Relaxed structures from a DFT study of atomic H adsorbed on bare WC(0001), ending in W

They can include metastable forms and reference structures, such as a clean host or a free molecule. Learned potentials proposed many of the starting structures, and made any amorphous part.

A slab (C36HW48), relaxed in rev-vdW-DF2 with the first 36 atoms held:
85
Lattice="10.1008 0 0 -5.0504 8.7475 0 0 0 25.075" pbc="T T F"
W 0 0 5.015
W 5.05 0 5.015
W 2.526 1.458 5.015
W 7.576 1.458 5.015
W 0 2.916 5.015
W 5.05 2.916 5.015
W -2.526 4.374 5.015
W 2.526 4.374 5.015
W 0 5.831 5.015
W 5.05 5.831 5.015
W -2.526 7.29 5.015
W 2.526 7.29 5.015
C 1.684 0 6.435
C 6.734 0 6.435
C -0.842 1.458 6.435
C 4.209 1.458 6.435
C 1.684 2.916 6.435
C 6.734 2.916 6.435
C -0.841 4.374 6.435
C 4.209 4.374 6.435
C -3.367 5.831 6.435
C 1.684 5.831 6.435
C -0.842 7.29 6.435
C 4.209 7.29 6.435
W 0 0 7.856
W 5.05 0 7.856
W 2.526 1.458 7.856
W 7.576 1.458 7.856
W 0 2.916 7.856
W 5.05 2.916 7.856
W -2.526 4.374 7.856
W 2.526 4.374 7.856
W 0 5.831 7.856
W 5.05 5.831 7.856
W -2.526 7.29 7.856
W 2.526 7.29 7.856
C 1.684 0.002 9.281
C 6.733 0 9.281
C -0.842 1.459 9.281
C 4.209 1.459 9.285
C 1.684 2.916 9.285
C 6.732 2.916 9.282
C -0.843 4.373 9.281
C 4.209 4.373 9.285
C -3.367 5.832 9.281
C 1.685 5.83 9.282
C -0.841 7.29 9.281
C 4.21 7.29 9.281
W 0 0.002 10.7
W 5.051 0 10.704
W 2.526 1.458 10.708
W 7.575 1.457 10.7
W -0.001 2.916 10.704
W 5.05 2.916 10.708
W -2.526 4.375 10.701
W 2.526 4.373 10.708
W 0 5.83 10.7
W 5.05 5.832 10.704
W -2.524 7.29 10.7
W 2.527 7.29 10.701
C 9.254 1.456 12.139
C 6.737 2.915 12.138
C -0.848 4.373 12.14
C -3.365 5.834 12.14
C 1.681 5.834 12.137
C -0.841 7.284 12.138
C 4.21 7.293 12.14
C -3.37 8.741 12.137
C 1.686 8.743 12.14
C 4.209 1.452 12.153
C 1.678 2.915 12.153
C 4.21 4.376 12.152
W 0.002 0.005 13.495
W 2.516 1.442 13.511
W 7.571 1.457 13.495
W -0.023 2.915 13.501
W 5.067 2.916 13.512
W 2.516 4.387 13.511
W 7.569 4.375 13.496
W 0.003 5.828 13.495
W 5.06 5.849 13.501
W -2.522 7.294 13.495
W 2.53 7.285 13.496
W 0.01 8.728 13.501
H 3.369 2.917 14.519

A slab (C36HW48), relaxed in vdW-DF2 with the first 36 atoms held:
85
Lattice="10.3133 0 0 -5.1566 8.9315 0 0 0 25.6025" pbc="T T F"
W 0 0 5.12
W 5.156 0 5.12
W 2.579 1.489 5.12
W 7.735 1.489 5.12
W 0 2.977 5.12
W 5.156 2.977 5.12
W -2.579 4.466 5.12
W 2.579 4.466 5.12
W 0 5.954 5.12
W 5.156 5.954 5.12
W -2.579 7.443 5.12
W 2.579 7.443 5.12
C 1.719 0 6.571
C 6.876 0 6.571
C -0.859 1.489 6.571
C 4.297 1.489 6.571
C 1.719 2.977 6.571
C 6.876 2.977 6.571
C -0.859 4.466 6.571
C 4.297 4.466 6.571
C -3.438 5.954 6.571
C 1.72 5.954 6.571
C -0.859 7.443 6.571
C 4.297 7.443 6.571
W 0 0 8.022
W 5.156 0 8.022
W 2.579 1.489 8.022
W 7.735 1.489 8.022
W 0 2.977 8.022
W 5.156 2.977 8.022
W -2.579 4.466 8.022
W 2.579 4.466 8.022
W 0 5.954 8.022
W 5.156 5.954 8.022
W -2.579 7.443 8.022
W 2.579 7.443 8.022
C 1.72 0.002 9.474
C 6.875 0 9.473
C -0.86 1.49 9.473
C 4.297 1.49 9.478
C 1.72 2.977 9.478
C 6.873 2.978 9.474
C -0.86 4.466 9.473
C 4.297 4.465 9.478
C -3.438 5.955 9.473
C 1.72 5.953 9.474
C -0.859 7.444 9.473
C 4.298 7.443 9.473
W 0 0.002 10.92
W 5.157 0 10.924
W 2.579 1.489 10.928
W 7.734 1.488 10.92
W 0 2.977 10.924
W 5.156 2.977 10.928
W -2.58 4.467 10.92
W 2.579 4.465 10.928
W 0 5.953 10.92
W 5.157 5.955 10.924
W -2.577 7.443 10.92
W 2.58 7.443 10.92
C 4.297 1.483 12.403
C 9.449 1.487 12.387
C 1.714 2.976 12.403
C 6.878 2.976 12.386
C -0.865 4.464 12.387
C 4.298 4.468 12.402
C -3.437 5.957 12.387
C 1.717 5.956 12.385
C -0.859 7.437 12.386
C 4.298 7.445 12.387
C -3.44 8.926 12.385
C 1.721 8.926 12.387
W 0.001 0.005 13.77
W 2.564 1.463 13.788
W 7.73 1.487 13.771
W -0.025 2.976 13.777
W 5.184 2.977 13.789
W 2.563 4.488 13.788
W 7.729 4.468 13.772
W 0.001 5.95 13.771
W 5.167 5.973 13.777
W -2.574 7.447 13.77
W 2.583 7.439 13.772
W 0.01 8.911 13.777
H 3.439 2.978 14.768

A slab (C36HW48), relaxed in RPBE with the first 36 atoms held:
85
Lattice="10.1612 0 0 -5.0806 8.7998 0 0 0 25.225" pbc="T T F"
W 0 0 5.045
W 5.08 0 5.045
W 2.541 1.467 5.045
W 7.621 1.467 5.045
W 0 2.933 5.045
W 5.08 2.933 5.045
W -2.541 4.4 5.045
W 2.541 4.4 5.045
W 0 5.866 5.045
W 5.08 5.866 5.045
W -2.541 7.333 5.045
W 2.541 7.333 5.045
C 1.694 0 6.474
C 6.774 0 6.474
C -0.847 1.467 6.474
C 4.234 1.467 6.474
C 1.694 2.933 6.474
C 6.774 2.933 6.474
C -0.847 4.4 6.474
C 4.234 4.4 6.474
C -3.387 5.866 6.474
C 1.694 5.866 6.474
C -0.847 7.333 6.474
C 4.234 7.333 6.474
W 0 0 7.904
W 5.08 0 7.904
W 2.541 1.467 7.904
W 7.621 1.467 7.904
W 0 2.933 7.904
W 5.08 2.933 7.904
W -2.541 4.4 7.904
W 2.541 4.4 7.904
W 0 5.866 7.904
W 5.08 5.866 7.904
W -2.541 7.333 7.904
W 2.541 7.333 7.904
C 1.694 0.002 9.336
C 6.774 0 9.335
C -0.847 1.468 9.335
C 4.234 1.468 9.34
C 1.695 2.934 9.34
C 6.772 2.934 9.336
C -0.848 4.4 9.335
C 4.234 4.4 9.34
C -3.387 5.868 9.336
C 1.695 5.865 9.336
C -0.846 7.334 9.335
C 4.235 7.333 9.336
W 0 0.002 10.762
W 5.081 0 10.766
W 2.541 1.467 10.77
W 7.62 1.466 10.762
W -0.001 2.933 10.766
W 5.08 2.933 10.77
W -2.542 4.401 10.763
W 2.541 4.399 10.77
W 0 5.865 10.762
W 5.081 5.867 10.766
W -2.539 7.334 10.762
W 2.542 7.333 10.763
C 4.234 1.46 12.224
C 9.309 1.465 12.21
C 1.688 2.932 12.224
C 6.778 2.932 12.209
C -0.853 4.399 12.211
C 4.235 4.402 12.223
C -3.385 5.869 12.211
C 1.691 5.869 12.208
C -0.846 7.327 12.209
C 4.235 7.336 12.211
C -3.39 8.794 12.208
C 1.696 8.795 12.211
W 0.003 0.005 13.57
W 2.531 1.45 13.586
W 7.615 1.466 13.57
W -0.024 2.933 13.576
W 5.097 2.933 13.587
W 2.531 4.413 13.586
W 7.614 4.4 13.571
W 0.003 5.862 13.57
W 5.09 5.884 13.577
W -2.537 7.338 13.57
W 2.544 7.328 13.571
W 0.01 8.78 13.576
H 3.388 2.934 14.597
